Relaxed surfaces of Ta12N20Na5 (C2/m)

Miller indices refer to the conventional cell with roughly a = 5.4 Å, b = 15.5 Å, c = 10.7 Å, beta = 99.6°. A slab's termination, or an adsorbate's site, needn't be the most stable one. Unless it was free, the lattice is the bulk crystal's, which may come from another functional.

A (15-3) slab (100 N, 25 Na and 60 Ta atoms), relaxed in r2SCAN:
185
Lattice="13.1002 0 0 -3.7978 15.0124 0 0 0 24.2962" pbc="T T F"
Na 9.046 2.214 7.325
Na 6.673 11.261 7.292
N 4.305 12.117 7.254
Na 6.07 14.209 7.322
N 11.368 1.197 7.422
N 10.699 4.237 7.374
Na 8.273 5.265 7.351
N 9.961 7.289 7.397
Na 7.575 8.249 7.436
N 9.213 10.215 7.357
N 1.128 14.447 7.369
N 2.616 8.482 7.498
N 8.328 13.236 7.463
Ta 10.734 9.034 7.649
N 0.881 1.888 7.734
Ta 12.165 2.947 7.691
N 3.248 5.761 7.694
N -1.239 11.141 7.74
Ta 2.906 13.422 7.733
N -2.019 13.844 7.678
Ta 9.172 14.998 7.726
N 6.706 3.138 7.829
N 0.303 5.089 7.798
Ta 11.481 6.016 7.842
N 5.964 6.245 7.839
N -0.381 7.822 7.762
Ta 3.32 10.414 7.839
N 1.682 11.684 7.794
Ta 9.893 12.041 7.813
N 7.568 0.257 7.861
N 4.082 2.599 7.891
N 5.237 9.294 7.91
Ta -0.157 12.921 7.854
Ta 5.562 1.37 7.986
Ta 4.796 4.486 7.96
Ta 1.418 6.828 7.951
Ta 4.317 7.455 8.035
Ta 1.106 1.936 9.631
N 12.319 3.054 9.647
N -2.263 9.075 9.604
N -0.011 0.041 9.67
N 11.557 6.041 9.733
N 10.03 12.061 9.719
N 2.953 13.393 9.703
Ta 7.821 0.249 9.841
Ta 7.101 3.35 9.788
N 5.133 4.408 9.837
Na 9.354 7.112 9.849
N 3.561 10.582 9.76
N -0.167 12.888 9.835
Na 10.89 1.07 9.906
N 5.829 1.443 9.932
Na 10.146 4.1 9.909
Ta 0.365 4.748 9.882
N 1.259 6.775 9.884
Ta -0.475 8.113 9.922
Ta 5.554 9.413 9.896
N 0.626 9.799 9.884
Na 8.61 10.118 9.922
Ta -1.226 10.885 9.869
Na 7.801 13.097 9.945
Ta -1.956 14.098 9.916
N 2.878 0.774 9.957
N 8.688 2.115 10.049
N 2.131 3.792 9.979
N 7.922 5.121 9.978
N 4.386 7.512 10.005
N 7.142 8.182 9.988
Ta 1.578 11.582 9.993
Ta 3.834 2.586 10.097
Ta 6.217 6.31 10.052
N 6.346 11.205 10.13
N 5.608 14.141 10.097
Ta 4.623 12.304 10.312
N 6.971 3.193 11.949
N 0.361 4.959 11.929
N -1.145 10.985 11.927
N 7.648 0.387 12.041
N -0.407 7.894 11.971
N 5.434 9.217 12.029
Ta 0.687 9.755 12.002
Ta -0.166 12.814 11.951
N -1.984 13.932 11.975
Ta 2.732 0.815 12.096
N 1.109 1.991 12.053
Ta 2.185 3.755 12.082
Na 11.174 5.987 12.115
N 6.059 6.281 12.084
Ta 1.266 6.74 12.075
Ta 4.24 7.55 12.089
N 1.705 11.685 12.061
Na 9.687 11.981 12.148
Na 8.914 14.983 12.113
Ta 5.832 1.4 12.207
Ta 8.806 2.209 12.221
N 4.013 2.668 12.212
Na 11.999 2.963 12.182
Ta 7.887 5.195 12.215
N 8.963 6.959 12.243
Ta 7.34 8.135 12.2
Na 10.461 8.979 12.183
N 4.569 12.277 12.235
N 10.479 1.056 12.326
N 3.101 5.757 12.347
N 2.424 8.563 12.256
N 8.258 10.03 12.322
Ta 6.44 11.149 12.345
Ta 5.587 14.207 12.294
N 0.84 14.745 12.267
N 9.711 3.991 12.367
N 7.419 12.977 12.369
Ta 1.651 11.659 13.984
Ta 3.855 2.64 14.244
Ta 6.238 6.363 14.199
N 1.384 6.835 14.247
N 0.666 9.821 14.199
N -0.072 12.758 14.166
N 2.93 0.768 14.308
N 5.686 1.438 14.291
N 2.15 3.829 14.319
N 7.941 5.158 14.317
N 7.194 8.176 14.339
Ta 4.696 12.381 14.304
Ta 10.547 0.837 14.375
Na 0.718 1.838 14.447
N 8.813 2.175 14.412
Ta 9.707 4.202 14.414
Na -0.074 4.849 14.387
N 4.243 7.507 14.364
Na -0.818 7.88 14.39
Ta 8.23 9.865 14.381
Na -1.526 10.865 14.351
Ta 7.5 13.077 14.428
Na -2.336 13.844 14.374
N 5.649 14.163 14.412
Ta 0.72 14.549 14.4
N 4.939 4.542 14.459
Ta 2.971 5.6 14.508
Ta 2.251 8.701 14.455
N 6.441 11.074 14.461
N 2.713 13.381 14.536
N 11.615 2.908 14.563
N 10.854 5.895 14.649
N 10.083 8.909 14.626
N 3.321 10.569 14.593
N 9.345 11.902 14.577
Ta 8.966 7.014 14.665
N 8.537 14.887 14.692
Ta 5.755 1.495 16.261
Ta 8.654 2.122 16.345
Ta 5.276 4.464 16.336
Ta 4.51 7.58 16.31
N 5.99 6.351 16.405
N 2.504 8.693 16.435
Ta 6.431 11.042 16.442
N 1.037 14.669 16.387
N 10.453 1.128 16.535
N 4.108 2.705 16.457
Ta 11.691 2.934 16.454
N 9.769 3.861 16.498
N 3.366 5.812 16.468
Ta 9.481 11.922 16.483
N 4.592 12.278 16.502
Ta 2.954 13.549 16.457
N 6.824 3.189 16.602
Ta 11.007 6.003 16.605
N 9.191 7.062 16.562
Ta 10.202 8.965 16.57
N 8.293 10.119 16.618
Ta 3.368 10.54 16.563
N 7.513 12.821 16.556
Ta 8.641 14.928 16.647
N 7.456 0.468 16.798
N -2.054 10.726 16.833
Na 2.497 0.701 16.86
N 0.111 1.661 16.899
Na 1.799 3.685 16.945
N -0.627 4.713 16.922
N -1.296 7.753 16.875
N 5.146 9.515 16.928
N -2.939 13.748 16.939
Na 1.026 6.736 16.971
Na 0.204 9.753 16.974
N 1.969 11.846 17.042
Na -0.399 12.701 17.005

A (101) slab (100 N, 25 Na and 60 Ta atoms), relaxed in r2SCAN:
185
Lattice="12.819 0 0 0 15.4777 0 0 0 24.2183" pbc="T T F"
N 2.67 0 7.257
Na 4.851 1.525 7.381
N 2.782 3.072 7.378
Na 4.947 4.671 7.381
N 2.931 6.144 7.446
Na 5.004 7.739 7.431
N 2.931 9.334 7.446
Na 4.947 10.807 7.381
N 2.782 12.405 7.378
Na 4.851 13.952 7.381
N 9.629 2.858 7.525
N 9.629 12.62 7.525
N 12.743 2.894 7.64
N 12.743 12.583 7.64
N 9.737 0 7.723
N 12.616 0 7.669
Ta 1.572 1.593 7.683
Ta 1.653 4.709 7.677
N 6.914 6.141 7.73
N 0.225 6.216 7.697
Ta 1.711 7.739 7.733
N 0.225 9.261 7.697
N 6.914 9.337 7.73
Ta 1.653 10.769 7.677
Ta 1.572 13.885 7.683
N 6.866 0 7.751
Ta 11.167 1.646 7.882
N 6.857 3.05 7.892
Ta 8.364 4.694 7.924
N 9.598 6.176 7.892
Ta 8.268 7.739 7.905
N 9.598 9.302 7.892
Ta 8.364 10.784 7.924
N 6.857 12.427 7.892
Ta 11.167 13.831 7.882
Ta 8.176 1.518 8.049
Ta 8.176 13.96 8.049
N 1.467 1.514 9.631
N 1.443 4.623 9.62
Ta 12.746 6.252 9.618
Ta 12.746 9.226 9.618
N 1.443 10.854 9.62
N 1.467 13.963 9.631
N 1.522 7.739 9.663
Na 3.39 0 9.848
N 11.434 1.572 9.803
N 8.198 4.757 9.846
N 8.198 10.721 9.846
N 11.434 13.906 9.803
Ta 0.125 0 9.932
Na 3.335 3.103 9.908
Ta 6.486 3.088 9.881
Ta 12.725 3.262 9.903
N 11.319 4.678 9.884
Na 3.385 6.157 9.869
N 8.206 7.739 9.851
N 11.267 7.739 9.908
Na 3.385 9.321 9.869
N 11.319 10.8 9.884
Ta 12.725 12.216 9.903
Na 3.335 12.375 9.908
Ta 6.486 12.39 9.881
N 5.187 1.599 10.039
N 8.082 1.598 9.978
N 5.269 4.657 9.999
Ta 9.853 6.15 10.048
N 5.296 7.739 10.021
Ta 9.853 9.328 10.048
N 5.269 10.821 9.999
N 5.187 13.879 10.039
N 8.082 13.879 9.978
Ta 6.599 0 10.114
Ta 6.618 6.162 10.113
Ta 6.618 9.316 10.113
N 9.77 0 11.83
N 12.778 0 11.864
N 12.748 3.063 11.883
N 12.725 6.168 11.922
N 12.725 9.31 11.922
N 12.748 12.414 11.883
N 6.639 3.033 12.02
Ta 11.26 4.62 12.008
Ta 11.26 10.857 12.008
N 6.639 12.445 12.02
Ta 8.241 1.507 12.109
Ta 11.214 1.49 12.058
Na 1.832 1.607 12.109
Na 1.832 4.701 12.109
N 6.651 6.24 12.104
N 9.832 6.24 12.114
Na 1.832 7.739 12.109
Ta 4.983 7.739 12.101
Ta 11.499 7.739 12.117
N 6.651 9.237 12.104
N 9.832 9.237 12.114
Na 1.832 10.777 12.109
Na 1.832 13.871 12.109
Ta 8.241 13.971 12.109
Ta 11.214 13.988 12.058
Ta 5.269 1.49 12.161
N 9.843 3.033 12.199
Ta 5.223 4.62 12.21
Ta 5.223 10.857 12.21
N 9.843 12.445 12.199
Ta 5.269 13.988 12.161
N 3.734 3.063 12.335
N 3.757 6.168 12.296
N 3.757 9.31 12.296
N 3.734 12.414 12.335
N 3.705 0 12.354
N 6.712 0 12.389
Ta 9.883 0 14.104
Ta 9.865 6.162 14.105
Ta 9.865 9.316 14.105
N 8.4 1.598 14.24
N 11.295 1.599 14.179
N 11.214 4.657 14.219
Ta 6.629 6.15 14.17
N 11.186 7.739 14.197
Ta 6.629 9.328 14.17
N 11.214 10.821 14.219
N 8.4 13.879 14.24
N 11.295 13.879 14.179
Ta 3.538 0 14.286
Na 0.328 3.103 14.31
Ta 9.996 3.088 14.338
Ta 3.757 3.262 14.315
N 5.164 4.678 14.334
Na 0.278 6.157 14.349
N 5.216 7.739 14.31
Na 0.278 9.321 14.349
N 5.164 10.8 14.334
Ta 3.757 12.216 14.315
Na 0.328 12.375 14.31
Ta 9.996 12.39 14.338
Na 0.273 0 14.37
N 5.049 1.572 14.416
N 8.285 4.757 14.372
N 8.277 7.739 14.367
N 8.285 10.721 14.372
N 5.049 13.906 14.416
N 2.196 1.514 14.587
N 2.22 4.623 14.599
Ta 3.736 6.252 14.6
N 2.141 7.739 14.556
Ta 3.736 9.226 14.6
N 2.22 10.854 14.599
N 2.196 13.963 14.587
Ta 8.306 1.518 16.17
Ta 8.306 13.96 16.17
Ta 5.315 1.646 16.336
N 9.626 3.05 16.326
Ta 8.118 4.694 16.295
N 6.885 6.176 16.326
Ta 8.214 7.739 16.313
N 6.885 9.302 16.326
Ta 8.118 10.784 16.295
N 9.626 12.427 16.326
Ta 5.315 13.831 16.336
N 3.866 0 16.55
N 6.745 0 16.495
N 9.617 0 16.467
Ta 2.091 1.593 16.535
Ta 2.01 4.709 16.541
N 9.569 6.141 16.488
N 3.439 6.216 16.521
Ta 1.952 7.739 16.485
N 3.439 9.261 16.521
N 9.569 9.337 16.488
Ta 2.01 10.769 16.541
Ta 2.091 13.885 16.535
N 3.739 2.894 16.579
N 3.739 12.583 16.579
N 6.853 2.858 16.693
N 6.853 12.62 16.693
Na 11.631 1.525 16.838
N 0.881 3.072 16.841
Na 11.535 4.671 16.837
N 0.732 6.144 16.772
Na 11.478 7.739 16.788
N 0.732 9.334 16.772
Na 11.535 10.807 16.837
N 0.881 12.405 16.841
Na 11.631 13.952 16.838
N 0.994 0 16.961

A (001) slab (20 N, 5 Na and 12 Ta atoms), relaxed in r2SCAN with the first 12 atoms held:
37
Lattice="5.3652 0 0 2.6826 7.7389 0 0 0 23.7452" pbc="T T F"
Ta 5.313 0 10.039
Ta 5.222 3.169 10.306
Ta 2.54 4.569 10.306
Ta 2.665 1.527 10.374
Ta 5.347 6.212 10.374
N 4.464 1.526 11.407
N 1.651 3.035 11.432
N 4.333 4.704 11.432
N 7.146 6.213 11.407
N 1.671 0 11.475
Ta 0.756 1.542 12.721
Ta 3.438 6.197 12.721
Na 1.78 0 7.498
Na 4.404 1.599 7.492
Na 7.087 6.14 7.492
Na 1.723 3.079 7.566
Na 4.406 4.659 7.566
N 3.542 0 9.097
N 0.853 1.544 9.137
N 3.536 6.194 9.137
N 3.509 3.1 9.156
N 6.192 4.639 9.156
N 5.234 0 13.961
N 5.227 2.895 13.976
N 2.544 4.843 13.976
N 2.321 1.525 14.063
N 5.003 6.214 14.063
Ta 4.094 1.577 15.141
Ta 6.777 6.162 15.141
Ta 1.433 3.038 15.328
Ta 4.116 4.701 15.328
Ta 1.483 0 15.504
N 3.294 3.07 16.124
N 5.976 4.669 16.124
N 3.341 0 16.153
N 0.562 1.571 16.26
N 3.245 6.168 16.26
